Relaxed structures: amorphous Si78Al22 oxynitride with 68% N

A learned potential made each cell by melting and quenching, and DFT then relaxed it at 0 K.

A cell of the glass, with its volume free (Al9N39O19Si32), relaxed in r2SCAN+rVV10:
99
Lattice="10.4715 0 0 0 10.4715 0 0 0 10.4715" pbc="T T T"
N 0.466 9.516 0.001
N 10.337 1.793 0.087
N 8.217 8.53 0.094
O 6.626 3.931 0.245
N 3.09 8.213 0.229
Si 7.847 5.059 0.256
Al 0.609 5.357 0.269
Al 6.391 2.091 0.409
N 10.296 7.108 0.714
O 2.632 2.191 0.776
N 5.936 8.578 0.907
Si 7.317 9.683 0.947
Si 3.479 6.665 1.124
Al 1.364 8.227 1.11
Si 4.297 8.984 1.307
N 3.779 0.147 1.439
O 1.02 3.902 1.499
Si 0.276 2.417 1.634
N 2.003 6.117 1.667
N 8.056 5.622 1.873
Si 2.882 1.441 2.169
O 6.294 2.191 2.179
Si 9.334 6.795 2.166
O 8.067 10.272 2.255
O 9.386 3.01 2.427
N 4.052 7.69 2.47
Si 1.318 5.026 2.714
N 1.208 1.446 2.756
Si 8.896 4.504 2.932
O 1.41 8.3 2.984
N 10.233 5.588 3.1
O 3.68 2.352 3.244
N 9.003 7.986 3.403
Si 6.487 1.806 3.663
Si 2.966 7.798 3.743
Si 8.463 10.327 3.835
O 1.993 4.253 3.947
N 8.056 1.482 4.152
O 6.689 6.601 4.181
Al 0.126 8.507 4.185
O 10.19 10.298 4.271
Si 0.958 1.235 4.428
N 8.133 4.204 4.476
Si 7.711 7.848 4.585
O 3.007 9.201 4.553
N 7.335 9.478 4.832
N 5.445 1.474 4.904
Si 3.858 2.198 4.853
N 2.94 6.606 4.906
Si 8.778 2.683 5.105
N 2.506 1.093 5.316
N 0.009 2.281 5.346
Si 2.634 4.949 5.291
Si 7.307 5.543 5.289
N 3.946 3.768 5.648
N 8.196 6.965 6.037
N 0.322 8.089 5.972
Si 3.087 10.018 5.96
Al 6.15 10.465 5.951
O 4.598 9.878 6.431
N 6.406 5.137 6.642
N 1.624 5.271 6.586
Al 2.267 7.152 6.598
N 8.499 2.381 6.717
Si 5.099 4.077 6.923
Si 9.686 7.114 6.923
Si 10.169 1.957 7.065
N 2.208 9.262 7.243
Si 0.487 9.29 7.363
O 5.874 2.782 7.476
N 6.817 0.396 7.621
N 9.572 5.561 7.591
Si 7.265 1.998 7.766
Al 7.705 5.783 7.829
N 0.032 0.441 7.883
Si 0.632 4.782 7.871
N 3.401 7.119 8.044
N 0.182 3.123 8.186
O 4.262 4.515 8.3
N 10.005 8.173 8.3
O 6.23 8.542 8.729
Al 3.335 8.772 8.805
Si 3.226 5.753 8.972
Si 6.099 10.194 8.979
O 8.032 2.462 9.168
N 1.591 5.272 9.233
O 4.434 10.206 9.262
O 2.269 0.694 9.379
Si 9.577 2.989 9.549
Si 0.67 0.527 9.642
N 7.222 6.176 9.567
N 4.812 2.269 10.02
Al 4.918 4.051 10.026
Si 6.776 7.743 10.048
Si 9.784 8.347 10.015
Si 3.612 1.122 10.279
N 9.396 4.46 10.318
N 6.843 0.414 10.38
N 4.16 5.638 10.47

A cell of the glass, with its volume free (Al9N39O19Si32), relaxed in r2SCAN+rVV10:
99
Lattice="10.3404 0 0 0 10.3404 0 0 0 10.3404" pbc="T T T"
Si 7.657 3.828 0.081
N 9.678 7.995 0.528
N 6.663 2.572 0.642
Si 0.38 3.746 0.624
Si 6.051 6.331 0.63
N 9.771 0.306 0.828
N 0.172 5.443 0.819
N 7.548 5.357 0.831
Si 9.147 6.415 1.077
N 7.047 9.579 1.283
Si 2.768 10.03 1.489
O 2.812 1.34 1.709
Si 10.26 9.217 1.66
Al 8.436 0.416 2.047
N 0.747 3.023 2.124
N 4.17 9.109 2.111
N 5.86 6.847 2.241
Si 5.618 9.995 2.229
O 5.233 1.207 2.298
N 1.475 9.314 2.278
Si 6.42 2.347 2.362
O 3.024 4.154 2.549
O 8.457 6.792 2.515
Si 2.362 2.629 2.584
Al 7.545 8.298 2.713
Al 7.262 5.295 2.843
O 8.793 4.283 2.994
Si 4.464 7.506 2.955
N 9.157 9.324 3.012
N 2.889 6.924 3.118
N 6.079 3.768 3.157
N 7.669 1.464 3.267
Si 10.255 3.839 3.418
Si 2.529 5.347 3.602
Al 2.196 8.57 3.756
N 6.328 9.446 3.763
N 0.86 5.195 4.026
O 2.442 2.262 4.169
Si 7.253 0.427 4.605
O 4.822 7.719 4.639
N 6.785 5.645 4.661
N 10.25 2.817 4.815
Si 6.333 4.037 4.796
Al 9.643 9.003 4.788
O 3.476 9.752 4.774
N 9.316 7.234 4.92
O 3.361 5.117 5.002
O 1.07 8.911 5.061
Si 5.117 9.543 5.124
Si 0.075 6.02 5.335
N 5.783 0.852 5.435
Si 1.451 2.294 5.455
Si 8 6.36 5.528
N 8.196 9.776 5.743
N 7.398 3.001 5.828
O 5.002 3.473 5.836
Si 9.108 3.368 5.947
O 1.259 0.869 6.116
N 9.099 5.087 6.1
Al 2.306 9.803 6.16
Si 3.587 4.35 6.412
Al 4.543 7.185 6.356
Si 5.98 2.171 6.466
O 1.094 6.375 6.531
O 2.9 7.978 6.648
N 2.25 3.259 6.786
N 5.552 8.893 6.758
N 7.487 7.055 6.977
Si 7.452 8.778 7.031
N 9.924 3.036 7.429
N 4.245 5.605 7.381
Si 1.677 7.43 7.629
N 3.197 10.265 7.782
Al 8.409 5.723 7.906
O 5.636 2.166 8.007
Si 1.173 2.873 8.155
Si 4.615 9.416 8.236
N 0.814 8.828 8.306
Si 8.671 2.92 8.505
N 7.647 4.235 8.722
N 8.194 8.961 8.682
N 8.215 1.336 8.842
N 9.842 6.461 8.754
O 4.394 7.868 8.795
Si 1.864 10.219 8.843
Si 3.923 6.312 8.921
N 0.907 1.324 9.002
N 2.216 6.525 9.02
Si 9.695 8.165 9.109
Al 6.414 1.459 9.408
N 5.702 10.09 9.367
N 1.306 3.98 9.487
Si 0.853 5.673 9.546
Si 9.671 1.245 9.831
Si 6.947 9.072 9.929
O 6.637 7.482 10.028
O 4.753 5.689 10.205
N 9.316 2.998 10.309
O 2.557 9.806 10.255

A cell of the glass, with its volume free (Al9N39O19Si32), relaxed in r2SCAN+rVV10:
99
Lattice="10.5083 0 0 0 10.5083 0 0 0 10.5083" pbc="T T T"
N 3.554 5.545 0.144
Al 7.283 2.677 0.231
N 9.319 2.783 0.152
Si 10.002 4.436 0.15
O 8.769 5.563 0.624
Si 1.762 10.469 0.627
N 3.375 2.893 0.8
Si 2.713 4.43 1.112
N 0.939 4.512 1.166
N 5.01 7.775 1.301
Si 3.687 6.63 1.433
N 8.772 10.36 1.429
O 2.293 7.437 1.53
Al 0.579 7.669 1.451
N 2.975 0.379 1.793
O 7.473 2.303 1.982
O 7.973 7.783 1.982
N 0.929 9.546 2.008
Al 9.211 2.514 2.056
Si 3.638 1.91 2.176
Si 8.575 6.288 2.155
N 3.386 5.225 2.55
Si 7.975 9.285 2.564
Si 10.085 10.489 2.584
O 9.392 4.102 2.739
Si 0.262 5.004 2.671
N 10.186 6.584 2.662
O 5.083 1.838 2.809
Si 5.265 8.491 2.833
N 0.056 1.582 2.868
N 6.39 9.778 2.854
Si 2.469 9.807 3.011
Al 6.601 1.146 3.081
O 7.427 5.633 3.121
O 3.706 8.827 3.307
N 2.736 2.619 3.428
N 9.164 9.693 3.791
Si 1.123 2.466 3.868
Si 2.934 4.297 3.889
N 1.134 4.389 3.967
N 5.44 7.245 4.072
Si 6.703 6.14 4.495
N 7.695 1.468 4.603
O 2.106 10.24 4.579
Al 7.696 3.193 5.068
Si 8.547 0.052 5.169
O 3.603 4.422 5.314
Si 4.355 7.621 5.402
N 0.785 2.463 5.506
N 6.487 4.6 5.489
Al 0.238 4.291 5.572
N 7.859 6.738 5.656
N 2.575 7.751 5.723
N 4.556 9.334 5.769
N 8.995 4.091 5.94
Si 2.855 9.486 5.882
N 7.449 9.509 5.887
N 9.8 0.18 6.429
Al 4.856 4.84 6.423
O 4.836 6.559 6.454
Si 7.9 5.237 6.555
Si 0.024 1.646 6.672
Si 7.655 8.018 6.734
Si 5.939 9.712 6.674
N 1.071 5.301 6.811
Si 1.774 6.865 6.984
O 2.589 10.14 7.354
O 5.861 0.583 7.53
O 6.283 8.341 7.56
O 0.809 8.204 7.706
O 8.855 8.015 7.885
Al 9.898 9.478 7.893
N 0.105 2.506 8.097
Si 0.842 4.213 8.2
N 4.833 4.705 8.249
N 7.686 5.58 8.187
N 2.526 6.723 8.539
Si 3.29 10.046 8.883
N 2.333 3.817 8.957
Si 3.404 5.257 9.014
Si 5.478 0.567 9.149
N 10.249 5.02 9.134
Si 6.255 5.236 9.086
N 3.822 1.169 9.21
Al 9.172 6.54 9.175
N 9.434 0.143 9.292
Si 1.397 7.848 9.319
N 4.833 9.441 9.39
Si 10.233 1.66 9.585
O 5.931 6.711 9.711
Si 2.742 2.346 9.817
N 2.092 9.345 9.872
N 6.815 1.027 10.081
O 6.554 4.111 10.217
N 10.493 7.582 10.199
Si 5.731 8.21 10.237
O 7.252 8.911 10.246
N 1.289 1.392 10.274
Si 8.074 10.339 10.335

A cell of the glass, with its volume free (Al10N40O19Si32), relaxed in r2SCAN+rVV10:
101
Lattice="10.3398 0 0 0 10.3398 0 0 0 10.3398" pbc="T T T"
Si 6.618 4.089 0.038
N 2.525 1.744 0.193
Si 9.818 4.296 0.54
O 8.499 6.932 0.489
O 0.419 0.273 0.572
N 6.369 2.438 0.577
N 2.602 5.166 0.635
O 0.455 2.958 0.755
Al 4.315 6.072 0.778
Si 9.259 10.04 0.77
Si 3.022 0.281 0.874
O 8.593 1.18 1.01
N 0.929 7.394 1.029
Al 2.306 3.35 1.081
N 5.882 5.126 1.22
N 4.667 0.649 1.333
O 6.514 8.183 1.295
Si 2.288 8.351 1.253
O 3.734 7.559 1.729
Si 7.512 2.065 1.823
Si 8.031 7.564 1.931
Si 1.201 6.007 1.986
N 10.186 4.971 2.05
N 8.807 9.093 2.176
N 2.368 9.741 2.286
N 7.935 3.595 2.543
Al 5.127 8.32 2.545
Si 6.792 4.954 2.648
O 2.618 3.176 2.709
N 6.961 0.909 3.008
Si 5.237 1.005 2.983
N 7.758 6.381 3.099
Si 9.517 3.909 3.233
O 10.322 2.506 3.289
N 1.813 6.316 3.433
Si 8.114 9.958 3.523
O 5.397 7.07 3.703
N 4.669 9.875 3.779
O 5.853 4.65 3.943
Si 2.876 9.872 3.891
N 4.642 2.27 4.095
Si 2.949 2.645 4.152
O 2.165 1.059 4.332
O 9.331 0.18 4.398
N 7.114 8.861 4.375
Al 0.238 1.327 4.495
Si 6.864 7.06 4.453
N 9.554 4.447 4.847
Si 1.83 7.078 4.833
Si 5.565 3.456 5.016
N 2.608 8.653 4.996
Si 5.755 9.537 5.208
N 2.273 3.745 5.298
N 7.098 3.061 5.583
Si 0.595 3.864 5.748
O 0.449 7.286 5.753
Si 8.132 4.446 5.88
N 7.423 6.191 5.9
O 5.248 8.157 5.905
N 3.012 6.398 5.967
N 0.333 2.157 6.148
Si 3.66 7.934 6.196
N 5.718 0.433 6.345
N 4.694 4.005 6.407
Si 3.137 4.77 6.438
Al 7.121 1.547 6.609
O 8.39 8.761 6.775
O 0.832 5.041 6.91
O 3.149 0.969 7.146
Si 0.382 6.625 7.216
Si 7.764 7.35 7.218
N 8.828 3.847 7.323
Al 1.453 1.064 7.382
Si 9.548 2.309 7.546
N 8.473 1.049 7.621
Si 4.633 0.641 7.706
N 3.619 8.64 7.728
N 0.867 9.698 7.809
Al 9.294 9.755 7.919
N 9.176 6.675 8.045
Si 4.67 3.733 8.129
N 3.084 4.569 8.223
N 6.542 7.669 8.408
N 0.492 2.084 8.631
N 5 2.102 8.6
N 1.442 7.094 8.588
Si 2.084 8.784 8.572
Al 9.049 4.948 8.667
Si 4.972 8.309 8.795
O 5.83 4.494 9.001
N 5.243 10.076 9.159
Si 1.988 5.441 9.306
N 0.291 5.158 9.65
O 4.42 7.096 9.719
N 8.946 9.132 9.701
Al 10.115 7.227 9.872
Al 7.404 8.123 9.925
Si 5.388 1.241 10.12
Si 0.862 1.642 10.166
N 8.297 4.247 10.161
N 2.622 9.261 10.176
